Relaxed structures from a DFT study of Co on W's site in free-standing monolayer 2H-WSe2

They can include metastable forms and reference structures, such as a clean host or a free molecule. Learned potentials proposed many of the starting structures, and made any amorphous part.

A slab (CoSe72W35, charge -1, net moment 2 μB), relaxed in r2SCAN+rVV10:
108
Lattice="19.7951 0 0 -9.8975 17.143 0 0 0 19" pbc="T T F"
Se 9.897 7.606 7.745
Se -4.933 10.458 7.735
Se 4.933 10.457 7.735
Se 8.237 10.457 7.718
Se 11.557 10.457 7.718
Se -6.553 13.297 7.683
Se -3.28 13.325 7.734
Se 0 13.329 7.743
Se 3.281 13.324 7.733
Se 6.554 13.297 7.683
Se 9.898 13.311 7.673
Se -8.174 16.152 7.657
Se -4.913 16.187 7.711
Se -1.643 16.195 7.749
Se 1.644 16.195 7.749
Se 4.914 16.186 7.709
Se 8.177 16.152 7.655
Se 3.245 1.944 7.815
Se 6.583 1.913 7.771
Se 9.898 1.908 7.76
Se 13.213 1.914 7.769
Se 16.552 1.945 7.813
Se -1.624 4.735 7.837
Se 1.624 4.735 7.837
Se 4.933 4.759 7.785
Se 8.242 4.757 7.764
Se 11.553 4.757 7.764
Se 14.862 4.759 7.784
Se -3.287 7.608 7.77
Se 0 7.601 7.791
Se 3.286 7.607 7.77
Se 6.589 7.605 7.753
Se 13.205 7.606 7.753
Se -1.642 10.464 7.752
Se 1.642 10.464 7.752
Se 0.002 1.675 8.112
Co 9.899 16.589 9.134
W -8.201 14.264 9.316
W 8.202 14.264 9.314
W 3.368 -0.002 9.388
W 9.898 -0.001 9.419
W 8.248 2.854 9.428
W 11.548 2.853 9.427
W 6.596 5.713 9.432
W 9.898 5.712 9.421
W 13.199 5.714 9.431
W -4.947 8.573 9.417
W -1.65 8.58 9.437
W 1.65 8.579 9.437
W 4.946 8.572 9.418
W 8.246 8.569 9.402
W 11.548 8.569 9.402
W -6.59 11.424 9.382
W -3.295 11.425 9.404
W 0 11.431 9.415
W 3.295 11.424 9.404
W 6.59 11.424 9.381
W 9.897 11.424 9.36
W -4.945 14.277 9.38
W -1.643 14.284 9.407
W 1.645 14.284 9.406
W 4.945 14.277 9.379
W -3.298 17.133 9.415
W 3.3 17.133 9.414
W 6.531 17.141 9.385
W 4.943 2.857 9.453
W 14.853 2.858 9.451
W -3.297 5.73 9.457
W 0 5.731 9.498
W 3.297 5.73 9.458
W -1.654 2.902 9.578
W 1.656 2.902 9.579
Se -8.341 16.255 10.87
Se 8.343 16.255 10.867
Se 8.255 10.492 11.044
Se 11.539 10.493 11.043
Se -6.611 13.343 11.037
Se 6.612 13.343 11.036
Se 9.897 13.362 10.981
Se 3.316 1.866 11.132
Se 6.605 1.891 11.094
Se 9.898 1.899 11.09
Se 13.191 1.891 11.093
Se 16.479 1.865 11.129
Se 4.956 4.767 11.112
Se 8.251 4.762 11.091
Se 11.544 4.761 11.09
Se 14.839 4.767 11.111
Se -3.31 7.645 11.103
Se 3.309 7.645 11.104
Se 6.605 7.63 11.081
Se 9.897 7.628 11.072
Se 13.19 7.63 11.081
Se -0.001 7.661 11.122
Se -4.957 10.488 11.067
Se -1.653 10.494 11.085
Se 1.653 10.493 11.085
Se 4.956 10.488 11.067
Se -3.305 13.333 11.059
Se 0.001 13.336 11.076
Se 3.306 13.333 11.059
Se -4.944 16.158 11.075
Se -1.649 16.183 11.079
Se 1.651 16.183 11.078
Se 4.946 16.158 11.073
Se -1.67 4.833 11.179
Se 1.669 4.833 11.179
Se 0.001 2.109 11.345

A slab (CoSe72W35, charge -1, net moment 6 μB), relaxed in r2SCAN+rVV10:
108
Lattice="19.7951 0 0 -9.8975 17.143 0 0 0 19" pbc="T T F"
Se 3.291 1.901 7.844
Se 6.598 1.903 7.838
Se 9.898 1.905 7.835
Se 13.198 1.903 7.838
Se 16.505 1.901 7.844
Se 0 1.955 7.838
Se -1.651 4.789 7.828
Se 1.652 4.789 7.828
Se 4.948 4.764 7.835
Se 8.248 4.762 7.837
Se 11.548 4.762 7.837
Se 14.848 4.764 7.835
Se -3.298 7.626 7.834
Se 0.001 7.632 7.834
Se 3.299 7.626 7.834
Se 6.598 7.619 7.835
Se 9.898 7.621 7.838
Se 13.198 7.619 7.835
Se -4.943 10.473 7.836
Se -1.646 10.479 7.832
Se 1.647 10.479 7.832
Se 4.944 10.472 7.836
Se 8.246 10.478 7.836
Se 11.55 10.478 7.836
Se -6.564 13.314 7.806
Se -3.289 13.33 7.838
Se 0.001 13.331 7.833
Se 3.29 13.331 7.838
Se 6.565 13.314 7.806
Se -4.927 16.179 7.822
Se -1.643 16.189 7.833
Se 1.644 16.189 7.833
Se 4.928 16.179 7.822
Se 9.898 13.352 7.861
Se -8.242 16.184 7.879
Se 8.244 16.184 7.879
W 9.898 -0.001 9.5
Co 0.001 0.105 9.5
W -1.659 2.907 9.5
W 1.66 2.907 9.5
W 4.947 2.86 9.5
W 8.25 2.856 9.5
W 11.547 2.856 9.5
W 14.849 2.86 9.5
W -3.3 5.728 9.5
W 0.001 5.734 9.5
W 3.301 5.728 9.5
W 6.598 5.716 9.5
W 9.898 5.714 9.5
W 13.198 5.716 9.5
W -4.947 8.571 9.5
W -1.649 8.58 9.5
W 1.65 8.58 9.5
W 4.948 8.571 9.5
W 8.244 8.573 9.5
W 11.552 8.573 9.5
W -6.587 11.431 9.5
W -3.291 11.425 9.5
W 0.001 11.429 9.5
W 3.292 11.425 9.5
W 6.588 11.431 9.5
W 9.898 11.423 9.5
W -8.165 14.229 9.5
W 8.166 14.23 9.5
W -4.944 14.278 9.5
W -1.641 14.286 9.5
W 1.642 14.286 9.5
W 4.945 14.278 9.5
W -6.539 17.132 9.5
W -3.289 17.132 9.5
W 3.29 17.132 9.5
W 6.539 17.132 9.5
Se 9.898 13.351 11.139
Se -8.242 16.184 11.122
Se 8.243 16.184 11.121
Se 3.291 1.901 11.156
Se 6.598 1.903 11.162
Se 9.898 1.905 11.165
Se 13.198 1.903 11.162
Se 16.505 1.901 11.156
Se 0 1.955 11.162
Se -1.651 4.79 11.172
Se 1.652 4.789 11.172
Se 4.948 4.764 11.165
Se 8.248 4.762 11.163
Se 11.548 4.762 11.163
Se 14.848 4.764 11.165
Se -3.298 7.626 11.166
Se 0.001 7.632 11.166
Se 3.299 7.626 11.166
Se 6.598 7.619 11.165
Se 9.898 7.621 11.162
Se 13.198 7.619 11.165
Se -4.942 10.472 11.164
Se -1.646 10.479 11.168
Se 1.647 10.479 11.168
Se 4.944 10.472 11.164
Se 8.246 10.478 11.164
Se 11.55 10.478 11.164
Se -6.563 13.314 11.194
Se -3.289 13.33 11.162
Se 0.001 13.331 11.167
Se 3.29 13.331 11.162
Se 6.565 13.314 11.194
Se -4.927 16.179 11.178
Se -1.643 16.189 11.167
Se 1.644 16.189 11.167
Se 4.928 16.179 11.178

A slab (CoSe72W35, charge -1, net moment 4 μB), relaxed in HSE06:
108
Lattice="19.7233 0 0 -9.8616 17.0809 0 0 0 19" pbc="T T F"
Se 6.552 1.89 7.84
Se 9.852 1.895 7.84
Se 13.14 1.898 7.841
Se 16.424 1.907 7.838
Se 4.913 4.729 7.84
Se 8.205 4.737 7.842
Se 11.497 4.742 7.84
Se -1.659 4.791 7.829
Se 1.638 4.796 7.825
Se 14.785 4.752 7.841
Se -3.291 7.605 7.835
Se -0.002 7.615 7.837
Se 3.288 7.605 7.84
Se 6.567 7.584 7.84
Se 9.855 7.584 7.84
Se 13.145 7.589 7.84
Se -4.921 10.429 7.835
Se -1.636 10.443 7.837
Se 1.65 10.448 7.837
Se 4.934 10.443 7.838
Se 8.214 10.429 7.841
Se 11.508 10.427 7.841
Se -6.544 13.25 7.83
Se -3.269 13.272 7.837
Se 0.011 13.286 7.837
Se 3.296 13.29 7.841
Se 6.582 13.287 7.839
Se 9.864 13.267 7.835
Se -4.89 16.102 7.825
Se -1.632 16.126 7.84
Se 1.649 16.132 7.838
Se 4.935 16.136 7.838
Se 3.22 1.859 7.878
Se -0.026 1.975 7.854
Se -8.166 16.071 7.853
Se 8.256 16.154 7.879
W 16.421 0.017 9.501
Co 0.099 0.054 9.501
W 4.905 2.831 9.5
W 8.202 2.836 9.5
W 11.494 2.845 9.501
W 1.573 2.934 9.5
W 14.781 2.852 9.501
W 18.019 2.917 9.501
W -3.296 5.721 9.501
W -0.003 5.726 9.5
W 3.283 5.707 9.5
W 6.557 5.685 9.5
W 9.852 5.688 9.501
W 13.14 5.694 9.501
W -4.931 8.541 9.501
W 4.932 8.546 9.501
W 8.211 8.53 9.501
W 11.501 8.532 9.501
W -1.646 8.552 9.5
W 1.644 8.556 9.501
W -6.555 11.366 9.501
W -3.279 11.379 9.5
W 0.008 11.392 9.501
W 3.292 11.391 9.501
W 6.572 11.387 9.501
W 9.861 11.374 9.501
W 11.53 14.147 9.5
W -4.905 14.217 9.5
W -1.631 14.226 9.5
W 1.649 14.235 9.501
W 4.938 14.239 9.501
W 8.232 14.209 9.501
W -6.537 16.976 9.5
W -3.278 17.071 9.5
W 0.005 17.079 9.501
W 3.286 17.079 9.501
Se 3.22 1.859 11.122
Se -0.025 1.975 11.147
Se -8.166 16.072 11.147
Se 8.256 16.154 11.123
Se 6.552 1.89 11.16
Se 9.851 1.895 11.161
Se 13.14 1.899 11.161
Se 16.424 1.908 11.165
Se 4.913 4.729 11.16
Se 8.205 4.737 11.158
Se 11.496 4.742 11.161
Se -1.658 4.791 11.172
Se 1.638 4.796 11.175
Se 14.785 4.752 11.16
Se -3.291 7.605 11.166
Se -0.002 7.614 11.164
Se 3.288 7.604 11.161
Se 6.567 7.583 11.161
Se 9.855 7.584 11.162
Se 13.145 7.589 11.161
Se -4.921 10.429 11.166
Se -1.636 10.443 11.164
Se 1.649 10.447 11.164
Se 4.934 10.442 11.164
Se 8.214 10.429 11.161
Se 11.508 10.427 11.16
Se -6.544 13.25 11.17
Se -3.269 13.272 11.163
Se 0.01 13.286 11.164
Se 3.296 13.29 11.161
Se 6.582 13.287 11.164
Se 9.865 13.267 11.167
Se -4.89 16.102 11.175
Se -1.632 16.126 11.161
Se 1.648 16.132 11.164
Se 4.935 16.137 11.165

A slab (CoSe72W35, charge -1, net moment 2 μB), relaxed in HSE06:
108
Lattice="19.7233 0 0 -9.8616 17.0809 0 0 0 19" pbc="T T F"
Se -4.913 10.419 7.748
Se 4.914 10.419 7.748
Se 8.207 10.418 7.731
Se 11.517 10.418 7.731
Se -6.525 13.245 7.696
Se 6.526 13.245 7.696
Se -3.265 13.274 7.746
Se 3.266 13.274 7.746
Se 9.862 13.262 7.687
Se -8.13 16.09 7.665
Se -4.885 16.124 7.72
Se 4.885 16.124 7.72
Se 8.131 16.09 7.664
Se 3.233 1.936 7.829
Se 6.562 1.906 7.782
Se 9.862 1.901 7.773
Se 13.162 1.906 7.781
Se 16.491 1.936 7.829
Se -1.621 4.728 7.843
Se 1.622 4.728 7.843
Se 4.916 4.742 7.796
Se 8.213 4.74 7.777
Se 11.511 4.74 7.777
Se 14.808 4.742 7.796
Se -3.276 7.582 7.782
Se 0 7.577 7.802
Se 3.276 7.582 7.782
Se 6.566 7.578 7.766
Se 9.862 7.578 7.758
Se 13.158 7.578 7.766
Se -1.635 10.426 7.765
Se 1.636 10.426 7.765
Se 0 13.279 7.756
Se -1.634 16.135 7.762
Se 1.635 16.135 7.762
Se 0 1.705 8.099
Co 9.862 16.527 9.147
W -8.168 14.205 9.324
W 8.169 14.205 9.323
W 9.862 -0.001 9.429
W 8.218 2.843 9.437
W 11.506 2.843 9.437
W 6.573 5.693 9.441
W 9.862 5.691 9.431
W 13.151 5.693 9.441
W -4.929 8.541 9.427
W -1.644 8.549 9.446
W 1.645 8.549 9.446
W 4.93 8.541 9.427
W 8.217 8.538 9.411
W 11.507 8.538 9.411
W -6.564 11.38 9.391
W -3.282 11.382 9.414
W 0 11.389 9.425
W 3.283 11.382 9.414
W 6.564 11.38 9.391
W 9.862 11.381 9.37
W -4.921 14.223 9.389
W -1.637 14.231 9.417
W 1.637 14.231 9.417
W 4.922 14.223 9.389
W -6.497 17.067 9.391
W -3.281 17.071 9.424
W 3.282 17.071 9.423
W 6.498 17.067 9.391
W 4.928 2.848 9.46
W 14.796 2.848 9.46
W -3.287 5.712 9.466
W 0 5.714 9.502
W 3.287 5.712 9.466
W -1.648 2.905 9.579
W 1.649 2.905 9.579
Se -8.299 16.192 10.877
Se 8.299 16.192 10.877
Se 8.226 10.454 11.05
Se 11.498 10.454 11.05
Se -6.583 13.291 11.042
Se 6.584 13.291 11.042
Se 9.862 13.313 10.986
Se 3.302 1.857 11.126
Se 6.582 1.884 11.099
Se 9.862 1.893 11.096
Se 13.142 1.884 11.099
Se 16.422 1.857 11.126
Se 8.222 4.744 11.096
Se 11.502 4.744 11.096
Se 4.939 4.75 11.116
Se 14.785 4.75 11.116
Se -3.298 7.618 11.109
Se 0 7.634 11.126
Se 3.298 7.618 11.109
Se 6.582 7.602 11.087
Se 9.862 7.6 11.078
Se 13.142 7.602 11.087
Se -4.937 10.449 11.074
Se 4.938 10.449 11.074
Se -1.646 10.455 11.092
Se 1.647 10.455 11.092
Se -3.291 13.283 11.066
Se 0 13.287 11.083
Se 3.292 13.283 11.066
Se -4.919 16.098 11.08
Se -1.641 16.123 11.086
Se 1.642 16.123 11.085
Se 4.92 16.098 11.08
Se -1.664 4.821 11.182
Se 1.665 4.822 11.182
Se 0 2.11 11.336

A slab (CoSe72W35, charge -1, net moment 6 μB), relaxed in HSE06:
108
Lattice="19.7233 0 0 -9.8616 17.0809 0 0 0 19" pbc="T T F"
Se 6.574 1.895 7.841
Se 9.862 1.898 7.838
Se 13.149 1.895 7.841
Se 0 1.97 7.84
Se 4.93 4.746 7.839
Se 8.217 4.744 7.84
Se 11.506 4.744 7.84
Se 14.793 4.747 7.839
Se -1.648 4.786 7.828
Se 1.648 4.785 7.828
Se -3.288 7.602 7.837
Se 0 7.609 7.837
Se 3.288 7.602 7.837
Se 6.574 7.591 7.838
Se 9.862 7.592 7.841
Se 13.149 7.591 7.838
Se -4.923 10.432 7.838
Se -1.64 10.441 7.835
Se 1.641 10.441 7.835
Se 4.923 10.432 7.838
Se 8.215 10.438 7.839
Se 11.508 10.437 7.839
Se -6.536 13.259 7.813
Se -3.274 13.279 7.84
Se 0 13.282 7.836
Se 3.275 13.279 7.84
Se 6.536 13.26 7.813
Se -4.898 16.115 7.824
Se -1.635 16.129 7.836
Se 1.635 16.129 7.836
Se 4.897 16.115 7.823
Se 3.274 1.891 7.855
Se 16.449 1.891 7.856
Se 9.862 13.3 7.865
Se -8.185 16.11 7.868
Se 8.187 16.112 7.871
W 9.862 0 9.5
Co 0.004 0.063 9.5
W 4.93 2.849 9.5
W 8.219 2.845 9.5
W 11.504 2.845 9.5
W 14.792 2.85 9.5
W -1.65 2.92 9.5
W 1.65 2.917 9.5
W -3.29 5.712 9.5
W 0 5.72 9.5
W 3.29 5.712 9.5
W 6.573 5.695 9.5
W 9.861 5.693 9.5
W 13.15 5.695 9.5
W -4.93 8.54 9.5
W 4.93 8.54 9.5
W 8.214 8.54 9.5
W 11.509 8.54 9.5
W -1.644 8.551 9.5
W 1.644 8.551 9.5
W -6.56 11.382 9.5
W -3.279 11.382 9.5
W 0 11.388 9.5
W 3.28 11.382 9.5
W 6.56 11.382 9.5
W 9.862 11.378 9.5
W -8.134 14.173 9.5
W -4.919 14.223 9.5
W -1.634 14.232 9.5
W 1.634 14.232 9.5
W 4.919 14.223 9.5
W 8.135 14.173 9.5
W -6.501 17.056 9.5
W -3.273 17.07 9.5
W 3.273 17.07 9.5
W 6.499 17.055 9.5
Se 3.274 1.891 11.145
Se 16.45 1.891 11.144
Se 9.862 13.3 11.135
Se -8.185 16.11 11.131
Se 8.187 16.112 11.129
Se 6.574 1.895 11.159
Se 9.862 1.898 11.162
Se 13.149 1.895 11.159
Se 0 1.97 11.16
Se 4.93 4.746 11.161
Se 8.217 4.744 11.16
Se 11.506 4.744 11.16
Se 14.793 4.747 11.161
Se -1.648 4.786 11.172
Se 1.648 4.785 11.172
Se -3.288 7.602 11.163
Se 0 7.609 11.163
Se 3.288 7.602 11.163
Se 6.574 7.591 11.162
Se 9.862 7.592 11.159
Se 13.149 7.591 11.162
Se -4.923 10.432 11.162
Se -1.64 10.441 11.165
Se 1.641 10.441 11.165
Se 4.923 10.432 11.162
Se 8.215 10.438 11.161
Se 11.508 10.437 11.161
Se -6.536 13.259 11.187
Se -3.274 13.279 11.16
Se 0 13.282 11.165
Se 3.275 13.279 11.16
Se 6.536 13.26 11.187
Se -4.898 16.115 11.176
Se -1.635 16.129 11.164
Se 1.635 16.129 11.164
Se 4.897 16.115 11.177

A slab (CoSe72W35, charge -1, net moment 2 μB), relaxed in HSE06:
108
Lattice="19.7233 0 0 -9.8616 17.0809 0 0 0 19" pbc="T T F"
Se 6.575 1.893 7.841
Se 9.862 1.896 7.839
Se 13.149 1.893 7.84
Se -0.002 1.979 7.839
Se 4.93 4.742 7.84
Se 8.218 4.743 7.841
Se 11.506 4.743 7.841
Se 14.794 4.743 7.84
Se -1.648 4.787 7.828
Se 1.649 4.785 7.83
Se -3.289 7.601 7.838
Se 0.001 7.607 7.837
Se 3.29 7.6 7.838
Se 6.576 7.59 7.839
Se 9.862 7.591 7.84
Se 13.149 7.59 7.839
Se -4.924 10.433 7.836
Se -1.64 10.439 7.836
Se 1.642 10.438 7.836
Se 4.925 10.433 7.836
Se 8.217 10.438 7.841
Se 11.508 10.438 7.841
Se -6.547 13.266 7.83
Se -3.274 13.275 7.839
Se 0 13.279 7.836
Se 3.275 13.275 7.839
Se 6.548 13.266 7.829
Se 9.862 13.296 7.849
Se -4.888 16.11 7.821
Se -1.633 16.125 7.837
Se 1.634 16.125 7.837
Se 4.888 16.11 7.818
Se 3.27 1.884 7.86
Se 16.453 1.885 7.86
Se -8.183 16.114 7.87
Se 8.184 16.118 7.87
Co 0.004 0.054 9.5
W 4.932 2.844 9.501
W 8.219 2.843 9.501
W 11.505 2.843 9.5
W 14.791 2.845 9.5
W -1.646 2.921 9.5
W 1.645 2.918 9.501
W -3.291 5.711 9.5
W 0 5.718 9.501
W 3.292 5.71 9.501
W 6.573 5.693 9.501
W 9.862 5.693 9.501
W 13.151 5.693 9.5
W -4.931 8.542 9.5
W -1.644 8.548 9.501
W 1.645 8.548 9.5
W 4.932 8.541 9.5
W 8.218 8.539 9.5
W 11.507 8.539 9.5
W -6.559 11.378 9.5
W -3.28 11.38 9.501
W 0.001 11.386 9.5
W 3.282 11.379 9.5
W 6.561 11.378 9.5
W 9.862 11.387 9.5
W -8.173 14.189 9.501
W -4.91 14.225 9.501
W -1.634 14.227 9.501
W 1.635 14.227 9.5
W 4.912 14.225 9.5
W 8.175 14.189 9.5
W -6.495 17.036 9.501
W 6.493 17.036 9.5
W -3.27 17.069 9.501
W 0 17.078 9.5
W 3.271 17.069 9.5
Se 3.27 1.884 11.142
Se 16.453 1.885 11.14
Se -8.183 16.114 11.132
Se 8.184 16.118 11.13
Se 6.575 1.893 11.16
Se 9.862 1.896 11.162
Se 13.149 1.893 11.16
Se -0.002 1.979 11.162
Se 4.93 4.742 11.161
Se 8.218 4.743 11.16
Se 11.506 4.743 11.16
Se 14.794 4.742 11.161
Se -1.649 4.787 11.173
Se 1.649 4.785 11.172
Se -3.289 7.601 11.163
Se 0.001 7.608 11.164
Se 3.29 7.601 11.163
Se 6.576 7.59 11.162
Se 9.862 7.591 11.161
Se 13.149 7.59 11.162
Se -4.924 10.433 11.165
Se -1.64 10.439 11.165
Se 1.642 10.439 11.164
Se 4.925 10.433 11.164
Se 8.217 10.438 11.16
Se 11.507 10.438 11.16
Se -6.547 13.266 11.172
Se -3.274 13.275 11.162
Se 0.001 13.279 11.165
Se 3.276 13.275 11.161
Se 6.548 13.267 11.171
Se 9.861 13.296 11.151
Se -4.888 16.11 11.181
Se -1.633 16.125 11.164
Se 1.634 16.125 11.163
Se 4.888 16.11 11.182

A slab (CoSe72W35, charge -2, net moment 5 μB), relaxed in r2SCAN+rVV10:
108
Lattice="19.7951 0 0 -9.8975 17.143 0 0 0 19" pbc="T T F"
Se 3.288 1.898 7.843
Se 6.596 1.9 7.836
Se 9.898 1.902 7.835
Se 13.2 1.9 7.838
Se 16.509 1.896 7.846
Se -1.649 4.783 7.824
Se 1.649 4.782 7.824
Se 4.945 4.761 7.836
Se 8.247 4.76 7.836
Se 11.549 4.76 7.837
Se 14.851 4.76 7.837
Se -3.298 7.624 7.833
Se 0 7.627 7.835
Se 3.298 7.624 7.833
Se 6.597 7.62 7.836
Se 9.898 7.62 7.836
Se 13.198 7.619 7.836
Se -4.944 10.474 7.833
Se -1.647 10.477 7.833
Se 1.648 10.477 7.833
Se 4.943 10.474 7.833
Se 8.246 10.48 7.838
Se 11.549 10.48 7.838
Se -6.581 13.324 7.826
Se -3.291 13.328 7.835
Se 0 13.33 7.832
Se 3.292 13.328 7.836
Se 6.581 13.324 7.827
Se 9.898 13.346 7.843
Se -4.931 16.178 7.824
Se -1.645 16.186 7.833
Se 1.646 16.186 7.834
Se 4.931 16.178 7.825
Se 0.001 1.916 7.867
Se -8.238 16.184 7.868
Se 8.238 16.185 7.869
W -1.662 2.907 9.5
W 1.664 2.906 9.5
W 4.946 2.855 9.498
W 8.249 2.854 9.498
W 11.548 2.854 9.499
W 14.85 2.854 9.5
W -3.294 5.726 9.499
W 0 5.727 9.499
W 3.294 5.726 9.499
W 6.596 5.715 9.498
W 9.898 5.714 9.498
W 13.199 5.715 9.499
W -4.946 8.573 9.499
W -1.649 8.578 9.499
W 1.65 8.577 9.499
W 4.945 8.573 9.499
W 8.246 8.572 9.499
W 11.549 8.572 9.499
W -6.584 11.426 9.499
W -3.293 11.424 9.499
W 0 11.428 9.499
W 3.294 11.424 9.499
W 6.584 11.426 9.5
W 9.897 11.432 9.5
W -8.214 14.25 9.5
W 8.216 14.249 9.501
W -4.937 14.279 9.499
W -1.643 14.282 9.499
W 1.644 14.281 9.499
W 4.937 14.28 9.5
Co -9.897 17.141 9.501
W -6.549 17.129 9.499
W -3.29 17.131 9.499
W 0 17.139 9.499
W 3.291 17.131 9.5
W 6.548 17.127 9.501
Se 0 1.917 11.133
Se -8.236 16.185 11.133
Se 8.237 16.185 11.135
Se 3.289 1.898 11.155
Se 6.597 1.901 11.16
Se 9.898 1.902 11.162
Se 13.199 1.901 11.161
Se 16.508 1.897 11.155
Se -1.649 4.783 11.175
Se 1.649 4.783 11.174
Se 4.945 4.761 11.161
Se 8.247 4.76 11.161
Se 11.549 4.76 11.161
Se 14.851 4.761 11.161
Se -3.298 7.624 11.164
Se 0 7.628 11.163
Se 3.298 7.624 11.164
Se 6.597 7.619 11.162
Se 9.898 7.62 11.161
Se 13.198 7.619 11.162
Se -4.943 10.474 11.165
Se -1.647 10.477 11.165
Se 1.647 10.477 11.165
Se 4.943 10.474 11.165
Se 8.246 10.479 11.161
Se 11.549 10.479 11.161
Se -6.58 13.323 11.174
Se -3.291 13.328 11.163
Se 0 13.33 11.165
Se 3.291 13.328 11.164
Se 6.58 13.324 11.174
Se 9.898 13.345 11.158
Se -4.93 16.179 11.174
Se -1.645 16.186 11.164
Se 1.645 16.186 11.164
Se 4.929 16.178 11.176

A slab (CoSe72W35, charge -2, net moment 1 μB), relaxed in r2SCAN+rVV10:
108
Lattice="19.7951 0 0 -9.8975 17.143 0 0 0 19" pbc="T T F"
Se -8.125 16.124 7.644
Se 8.237 10.465 7.737
Se 11.559 10.46 7.733
Se -6.532 13.279 7.691
Se -3.266 13.317 7.747
Se 6.563 13.312 7.7
Se 9.9 13.321 7.694
Se -4.897 16.175 7.721
Se 4.927 16.199 7.726
Se 8.19 16.19 7.697
Se 3.228 1.935 7.83
Se 6.575 1.91 7.786
Se 9.891 1.907 7.778
Se 13.2 1.915 7.79
Se 16.514 1.97 7.808
Se 4.924 4.756 7.8
Se 8.234 4.757 7.782
Se 11.546 4.76 7.78
Se 14.853 4.773 7.801
Se -3.283 7.606 7.784
Se 0 7.596 7.809
Se 3.284 7.605 7.789
Se 6.585 7.607 7.771
Se 9.893 7.609 7.763
Se 13.204 7.61 7.77
Se -4.922 10.451 7.75
Se -1.633 10.46 7.77
Se 1.647 10.464 7.77
Se 4.936 10.464 7.755
Se 0.009 13.328 7.76
Se 3.29 13.332 7.756
Se -1.637 16.192 7.766
Se 1.649 16.197 7.767
Se -1.631 4.724 7.857
Se 1.615 4.723 7.854
Se -0.023 1.616 8.169
Co 9.97 16.491 9.154
W -8.168 14.251 9.324
W 8.199 14.283 9.335
W 16.403 0.063 9.409
W 8.238 2.851 9.443
W 11.536 2.858 9.444
W 6.589 5.714 9.447
W 9.891 5.713 9.437
W 13.189 5.721 9.448
W -4.941 8.57 9.434
W 4.945 8.574 9.435
W 8.243 8.574 9.418
W 11.547 8.574 9.417
W -6.578 11.415 9.396
W -3.286 11.42 9.42
W 0.007 11.43 9.433
W 3.298 11.428 9.423
W 6.592 11.436 9.4
W 9.902 11.429 9.375
W -4.93 14.265 9.392
W -1.636 14.281 9.423
W 1.648 14.288 9.425
W 4.957 14.288 9.399
W -6.512 17.126 9.395
W -3.294 17.127 9.429
W 0.002 17.141 9.436
W 3.303 17.127 9.433
W 4.932 2.854 9.466
W 14.84 2.872 9.468
W -3.296 5.735 9.474
W -0.003 5.725 9.514
W 3.29 5.725 9.473
W -1.649 8.577 9.454
W 1.649 8.579 9.454
W 1.626 2.886 9.593
W 18.089 2.877 9.585
Se -8.298 16.221 10.893
Se 8.373 16.308 10.85
Se 9.906 13.372 10.99
Se 3.301 1.854 11.135
Se 6.594 1.888 11.107
Se 9.89 1.899 11.105
Se 13.179 1.895 11.106
Se 4.948 4.762 11.125
Se 8.243 4.761 11.104
Se 11.536 4.765 11.106
Se 14.829 4.781 11.126
Se -3.306 7.642 11.122
Se 3.306 7.641 11.119
Se 6.602 7.631 11.097
Se 9.894 7.632 11.086
Se 13.188 7.635 11.096
Se -0.001 7.653 11.138
Se -4.947 10.482 11.083
Se -1.646 10.491 11.102
Se 1.658 10.493 11.103
Se 4.96 10.493 11.083
Se 8.258 10.5 11.058
Se 11.542 10.496 11.058
Se -6.593 13.329 11.052
Se -3.295 13.328 11.075
Se 0.007 13.336 11.094
Se 3.314 13.341 11.075
Se 6.622 13.358 11.058
Se -4.934 16.148 11.088
Se -1.646 16.18 11.095
Se 1.654 16.185 11.098
Se 4.956 16.17 11.098
Se 16.44 1.891 11.162
Se -1.676 4.813 11.189
Se 1.66 4.818 11.193
Se -0.021 2.083 11.356
